Relaxed point defects in WLi2O4 (R-3)

Each is one defect in a periodic cell, named by the atoms that it adds and removes. Nearby atoms may have rearranged, and its site needn't be the most stable one. Unless it was free, the lattice is the bulk crystal's, which may come from another functional.

Mg in place of one Li atom (Li23MgO48W12, charge -1), loosely relaxed in r2SCAN:
84
Lattice="7.1681 -4.1385 6.3684 -7.1681 -4.1385 6.3684 0 -8.2771 -6.3684" pbc="T T T"
O -2.302 -9.589 -4.028
O -0.068 -5.736 -3.946
O 2.713 -9.837 -3.711
O 0.233 -10.543 -2.66
Li -1.61 -10.574 -2.508
Li -1.25 -5.618 -2.361
Li 2.906 -8.643 -2.314
Li 1.179 -10.829 -0.982
O -2.249 -9.836 -0.691
Li -2.828 -7.921 -0.73
Li 1.643 -5.893 -0.721
O -0.237 -5.551 -0.712
O 2.472 -9.427 -0.603
Li 1.051 -2.828 -0.595
O 0.029 -10.911 0.722
O -2.471 -12.379 0.777
W -1.74 -10.729 0.757
Li 5.99 -9.713 0.84
O 4.734 -8.255 0.835
O 2.182 -6.958 0.812
O -2.178 -6.89 0.759
W -1.16 -5.394 0.828
O -2.484 -4.177 0.806
O 4.669 -11.202 0.92
W 2.972 -8.548 0.856
Li -1.715 -2.425 0.865
O -4.995 -11.06 0.971
O -0.028 -3.363 1.007
O 2.384 -4.197 2.101
O -2.19 -9.84 2.239
Li 1.138 -10.919 2.346
O 2.448 -9.418 2.338
O -4.768 -8.441 2.343
Li -2.848 -7.888 2.273
O -0.257 -5.751 2.349
W 1.279 -2.755 2.274
O 2.397 -12.352 2.416
W 4.163 -12.103 2.388
W -5.469 -10.073 2.42
Li 1.677 -5.913 2.366
O -0.27 -13.839 2.5
O 5.066 -5.604 2.526
O -4.742 -5.264 2.461
O 4.703 -11.28 3.878
O -4.978 -10.906 3.91
O 4.81 -8.149 3.94
W -4.197 -4.39 3.917
O -2.443 -4.106 3.907
W -1.21 -13.849 4.024
Li -1.723 -10.637 4.017
Li 2.924 -8.555 4.038
O -2.454 -7.141 4.047
W 5.504 -6.506 4.001
Li -1.202 -5.625 3.974
O -2.328 -12.465 4.052
O 0.221 -11.019 4.111
O 2.188 -6.723 4.124
O -4.707 -8.29 5.446
O -4.639 -5.299 5.403
O -0.168 -13.816 5.489
W -2.96 -8.001 5.531
O 4.969 -5.657 5.485
Li 1.771 -14.206 5.574
O 2.381 -12.36 5.62
W 1.24 -10.989 5.587
O -2.144 -9.592 5.575
O 2.206 -9.496 5.559
W 1.655 -5.823 5.573
O -0.123 -5.661 5.563
O 2.332 -4.176 5.564
Li 4.236 -3.81 5.573
O -2.49 -7.078 6.988
O 0.271 -10.974 7.088
Li 2.836 -8.517 7.113
O 2.106 -6.687 7.07
Li -1.229 -5.64 7.148
Li -1.655 -10.609 7.173
Mg -4.399 -4.788 7.318
Li 1.26 -10.965 8.835
Li -2.99 -7.892 8.791
Li 1.648 -5.859 8.787
O 2.168 -6.932 10.342
O 0.112 -10.822 10.41
O -2.154 -7.072 10.425

Mg in place of one Li atom (Li23MgO48W12, charge -3), loosely relaxed in r2SCAN:
84
Lattice="7.1681 -4.1385 6.3684 -7.1681 -4.1385 6.3684 0 -8.2771 -6.3684" pbc="T T T"
O -2.348 -9.608 -4.071
O -0.117 -5.633 -3.864
O 2.777 -9.883 -3.764
O 0.277 -10.484 -2.734
Li -1.577 -10.663 -2.557
Li 2.943 -8.666 -2.361
O 2.101 -6.851 -2.45
Li -1.293 -5.636 -2.33
Li 1.049 -10.66 -0.908
O -2.168 -10.001 -0.933
Li -2.718 -8.172 -0.71
Li 1.635 -5.939 -0.735
O -0.248 -5.58 -0.707
O 2.586 -9.455 -0.627
Li 1.058 -2.9 -0.615
O -2.663 -12.232 0.739
W -1.688 -10.607 0.747
O 0.121 -10.192 0.75
O 2.183 -6.986 0.805
O -2.2 -6.92 0.76
W -1.182 -5.442 0.831
O -2.486 -4.192 0.783
O 4.682 -11.204 0.931
Li 6.016 -9.709 0.865
W 2.989 -8.57 0.855
O 4.749 -8.245 0.872
Li -1.714 -2.445 0.858
O -5.215 -11.086 0.976
O -0.016 -3.358 0.979
O 2.402 -4.221 2.052
Li -2.746 -8.183 2.245
W 1.308 -2.757 2.232
Li 1.053 -10.805 2.294
O -4.753 -8.478 2.346
O -0.262 -5.762 2.349
O 2.369 -12.309 2.392
W 4.142 -12.113 2.388
W -5.522 -10.085 2.448
O -2.16 -10.019 2.448
O 2.533 -9.422 2.367
Li 1.678 -5.917 2.354
O -0.293 -13.805 2.508
O 5.077 -5.606 2.537
O -4.841 -5.223 2.451
O -2.458 -4.188 3.772
O 4.706 -11.323 3.886
W -4.215 -4.378 3.897
O 4.797 -8.136 3.978
O -2.409 -7.23 4.029
W 5.498 -6.496 4.021
Li -1.231 -5.671 3.965
W -1.186 -13.888 4.06
Li -1.671 -10.71 4.075
Li 2.91 -8.527 4.056
O 2.188 -6.688 4.126
O -2.311 -12.523 4.161
O 0.28 -11.055 4.164
O -4.685 -8.335 5.427
O -4.662 -5.321 5.365
O -0.127 -13.863 5.52
W -2.932 -8.032 5.532
O 4.955 -5.634 5.495
Li 1.847 -14.222 5.603
O 2.447 -12.374 5.634
W 1.306 -11.006 5.62
O 2.236 -9.482 5.578
W 1.611 -5.789 5.573
O -0.164 -5.635 5.56
O 2.262 -4.127 5.561
Li 4.17 -3.771 5.571
O -2.104 -9.613 5.652
O -2.468 -7.046 6.946
O 0.318 -11.012 7.118
Li 2.822 -8.484 7.124
O 2.07 -6.667 7.07
Li -1.364 -5.337 7.125
Li -1.6 -10.628 7.207
Mg -4.416 -4.735 7.288
Li -3.014 -7.775 8.764
Li 1.613 -5.819 8.781
Li 1.296 -11.005 8.857
O 2.18 -6.898 10.317
O 0.104 -10.836 10.432
O -2.126 -7.126 10.431

Mg in place of one Li atom (Li23MgO48W12, charge -2, atomic moments summing to 0.9 μB), loosely relaxed in r2SCAN:
84
Lattice="7.1681 -4.1385 6.3684 -7.1681 -4.1385 6.3684 0 -8.2771 -6.3684" pbc="T T T"
O -2.325 -9.597 -4.056
O -0.083 -5.684 -3.906
O 2.756 -9.882 -3.739
O 0.258 -10.517 -2.699
Li -1.598 -10.611 -2.52
Li -1.268 -5.624 -2.354
Li 2.922 -8.663 -2.345
Li 1.114 -10.726 -0.939
O -2.23 -9.923 -0.856
Li -2.772 -8.066 -0.744
Li 1.643 -5.925 -0.732
O -0.243 -5.576 -0.709
O 2.554 -9.447 -0.619
Li 1.045 -2.876 -0.603
O 0.104 -10.518 0.733
O -2.579 -12.321 0.766
W -1.729 -10.654 0.751
O 2.185 -6.982 0.803
O -2.183 -6.935 0.758
W -1.176 -5.443 0.827
O -2.488 -4.207 0.791
O 4.681 -11.197 0.924
Li 6.014 -9.711 0.852
W 2.995 -8.563 0.854
O 4.755 -8.247 0.863
Li -1.721 -2.448 0.865
O -5.111 -11.068 0.97
O -0.028 -3.367 0.99
O 2.385 -4.22 2.07
W 1.289 -2.762 2.247
Li 1.105 -10.854 2.32
Li -2.785 -8.061 2.279
O -0.262 -5.765 2.346
O 2.385 -12.325 2.402
W 4.155 -12.106 2.384
W -5.486 -10.078 2.434
O -2.192 -9.926 2.385
O 2.507 -9.42 2.354
O -4.76 -8.457 2.353
Li 1.678 -5.922 2.353
O -0.28 -13.808 2.498
O 5.069 -5.602 2.539
O -4.793 -5.241 2.454
O -2.453 -4.156 3.82
O 4.708 -11.298 3.878
O -5.018 -10.95 3.912
W -4.209 -4.38 3.905
W -1.191 -13.857 4.039
Li -1.703 -10.67 4.043
Li 2.916 -8.537 4.046
O 4.801 -8.139 3.966
O -2.428 -7.19 4.044
W 5.501 -6.498 4.016
Li -1.22 -5.652 3.969
O -2.322 -12.497 4.125
O 0.248 -11.044 4.141
O 2.168 -6.705 4.129
O -4.7 -8.315 5.433
O -4.655 -5.298 5.382
O -0.139 -13.836 5.501
W -2.949 -8.021 5.536
O 4.962 -5.644 5.495
Li 1.819 -14.21 5.587
O 2.411 -12.361 5.629
W 1.269 -10.995 5.606
O -2.13 -9.608 5.626
O 2.213 -9.483 5.566
W 1.63 -5.795 5.573
O -0.147 -5.632 5.565
O 2.309 -4.151 5.562
Li 4.211 -3.782 5.572
O -2.484 -7.062 6.97
O 0.294 -10.99 7.107
Li 2.822 -8.499 7.115
O 2.091 -6.667 7.067
Li -1.321 -5.487 7.136
Li -1.628 -10.614 7.201
Mg -4.404 -4.761 7.307
Li 1.278 -10.986 8.849
Li -3.029 -7.788 8.782
Li 1.634 -5.829 8.784
O 2.177 -6.912 10.324
O 0.11 -10.83 10.424
O -2.127 -7.09 10.427

Mg in place of one Li atom (Li23MgO48W12, atomic moments summing to 0.8 μB), loosely relaxed in r2SCAN:
84
Lattice="7.1681 -4.1385 6.3684 -7.1681 -4.1385 6.3684 0 -8.2771 -6.3684" pbc="T T T"
O -2.217 -9.591 -4.015
O -0.067 -5.736 -3.97
O 2.432 -9.653 -3.855
Li -1.656 -10.609 -2.461
Li -1.243 -5.623 -2.383
Li 2.877 -8.615 -2.337
Li 1.22 -10.883 -0.875
O -2.171 -9.799 -0.68
Li -2.845 -7.944 -0.749
Li 1.637 -5.915 -0.728
O -0.247 -5.525 -0.702
Li 1.046 -2.881 -0.727
O 2.471 -9.426 -0.639
O -2.356 -12.338 0.776
O 0.105 -10.833 0.774
W -1.661 -10.668 0.78
Li 5.974 -9.706 0.823
W 2.96 -8.554 0.833
O 4.718 -8.248 0.799
O -2.178 -6.954 0.782
O 2.152 -6.967 0.814
W -1.199 -5.453 0.821
O -2.458 -4.185 0.814
Li -1.759 -2.402 0.825
Mg -4.23 -12.915 0.9
O 4.693 -11.22 0.912
O -4.964 -11.022 0.947
O 0.042 -3.172 0.931
O 2.396 -4.174 2.248
O -2.164 -9.798 2.253
O 2.475 -9.438 2.317
Li -2.874 -7.902 2.318
O -0.249 -5.617 2.337
W 1.214 -2.806 2.339
O 2.442 -12.394 2.417
W 4.203 -12.118 2.385
Li 1.195 -10.94 2.38
W -5.469 -10.058 2.408
O -4.775 -8.424 2.368
Li 1.697 -5.934 2.382
O -0.262 -13.856 2.495
O 5.051 -5.636 2.494
O -4.753 -5.287 2.49
O 0.204 -2.535 3.829
O 4.724 -11.283 3.877
O -4.997 -10.893 3.902
O 4.806 -8.17 3.937
W -1.238 -13.837 3.994
O -2.352 -12.446 3.97
Li -1.703 -10.617 4.024
Li 2.921 -8.583 4.028
W 5.492 -6.525 3.976
Li -1.208 -5.575 3.993
W -4.262 -4.424 3.966
O -2.518 -4.116 3.97
O 0.232 -11.029 4.107
O -2.498 -7.085 4.073
O 2.198 -6.745 4.118
O -0.215 -13.82 5.471
O -4.701 -8.305 5.508
O 4.973 -5.663 5.456
O -4.734 -5.303 5.484
Li 1.72 -14.198 5.558
O 2.378 -12.385 5.619
W 1.248 -11.003 5.585
O -2.11 -9.539 5.586
O 2.235 -9.522 5.569
W -2.959 -7.969 5.558
W 1.674 -5.851 5.574
O -0.105 -5.691 5.562
O 2.35 -4.205 5.574
Li 4.245 -3.811 5.557
O -2.541 -7.025 7.026
O 0.268 -10.989 7.077
Li -1.646 -10.621 7.148
Li 2.836 -8.534 7.129
O 2.132 -6.713 7.07
Li -1.183 -5.646 7.146
Li 1.233 -10.97 8.798
Li -2.921 -7.974 8.781
Li 1.651 -5.878 8.78
O 2.117 -6.969 10.346
O 0.101 -10.848 10.365
O -2.228 -7.036 10.372
